Relaxed surfaces of HgGeCu2Te4 (I-42m)

Miller indices refer to the conventional cell with roughly a = 6.2 Å, c = 12.0 Å. A slab's termination, or an adsorbate's site, needn't be the most stable one. Unless it was free, the lattice is the bulk crystal's, which may come from another functional.

A (102) slab (8 Cu, 4 Ge, 4 Hg and 16 Te atoms), relaxed in RPBE:
32
Lattice="6.3441 0 0 0 17.6444 0 0 0 21.2404" pbc="T T F"
Te 1.823 8.639 7.005
Te 1.43 4.498 7.155
Te 1.489 17.226 7.246
Ge 3.309 10.882 7.347
Te 1.633 12.955 7.421
Hg 2.731 2.135 7.767
Cu 2.859 6.489 7.904
Cu 2.837 15.151 7.93
Hg 0.163 8.52 9.332
Cu 0.226 4.08 9.418
Te 4.921 15.059 9.4
Te 4.804 6.095 9.524
Cu 0.026 12.871 9.47
Ge 0.076 17.329 9.498
Te 4.75 10.849 9.634
Te 4.964 1.982 9.653
Te 1.792 3.956 11.587
Te 1.578 12.733 11.607
Ge 3.248 6.253 11.743
Te 1.632 17.486 11.716
Cu 3.398 1.857 11.822
Te 1.749 8.522 11.841
Cu 3.198 10.711 11.77
Hg 3.335 15.062 11.909
Cu 6.01 8.43 13.311
Cu 6.031 17.093 13.336
Hg 5.903 3.802 13.474
Te 4.805 10.626 13.819
Ge 0.137 12.7 13.893
Te 4.661 6.356 13.995
Te 4.602 1.439 14.085
Te 4.995 14.943 14.235

A (102) slab with H added as an adsorbate (8 Cu, 4 Ge, 1 H, 4 Hg and 16 Te atoms), relaxed in RPBE with the first 16 atoms held:
33
Lattice="6.3441 0 0 0 17.6444 0 0 0 21.2404" pbc="T T F"
Te 1.823 8.639 5.755
Te 1.43 4.498 5.905
Te 1.489 17.226 5.996
Ge 3.309 10.882 6.097
Te 1.633 12.955 6.171
Hg 2.731 2.135 6.517
Cu 2.859 6.489 6.654
Cu 2.837 15.151 6.68
Hg 0.163 8.52 8.082
Te 4.921 15.059 8.15
Cu 0.226 4.08 8.168
Cu 0.026 12.871 8.22
Ge 0.076 17.329 8.248
Te 4.804 6.095 8.274
Te 4.964 1.982 8.403
Te 4.75 10.849 8.384
Te 1.803 3.959 10.343
Te 1.62 12.712 10.332
Ge 3.252 6.264 10.493
Te 1.653 17.47 10.464
Cu 3.411 1.851 10.583
Te 1.771 8.541 10.559
Cu 3.286 10.7 10.623
Hg 3.351 15.048 10.688
Cu 6.054 8.443 12.057
Cu 6.066 17.146 12.105
Hg 5.913 3.83 12.231
Ge 0.094 12.746 12.517
Te 4.677 6.393 12.743
Te 4.868 10.627 12.67
Te 4.614 1.466 12.858
Te 5.032 14.969 12.997
H 1.087 12.664 13.716

A (102) slab (8 Cu, 4 Ge, 4 Hg and 16 Te atoms), relaxed in RPBE with the first 16 atoms held:
32
Lattice="6.3441 0 0 0 17.6444 0 0 0 21.2404" pbc="T T F"
Te 1.823 8.639 5.755
Te 1.43 4.498 5.905
Te 1.489 17.226 5.996
Ge 3.309 10.882 6.097
Te 1.633 12.955 6.171
Hg 2.731 2.135 6.517
Cu 2.859 6.489 6.654
Cu 2.837 15.151 6.68
Hg 0.163 8.52 8.082
Te 4.921 15.059 8.15
Cu 0.226 4.08 8.168
Cu 0.026 12.871 8.22
Ge 0.076 17.329 8.248
Te 4.804 6.095 8.274
Te 4.964 1.982 8.403
Te 4.75 10.849 8.384
Te 1.787 3.964 10.339
Te 1.592 12.724 10.355
Ge 3.249 6.254 10.493
Te 1.624 17.516 10.472
Cu 3.406 1.873 10.575
Te 1.762 8.529 10.586
Cu 3.23 10.702 10.557
Hg 3.304 15.113 10.635
Cu 6.023 8.435 12.054
Cu 6.016 17.138 12.088
Hg 5.905 3.81 12.231
Ge 0.043 12.725 12.537
Te 4.802 10.612 12.636
Te 4.662 6.367 12.742
Te 4.58 1.459 12.857
Te 4.992 14.974 12.972
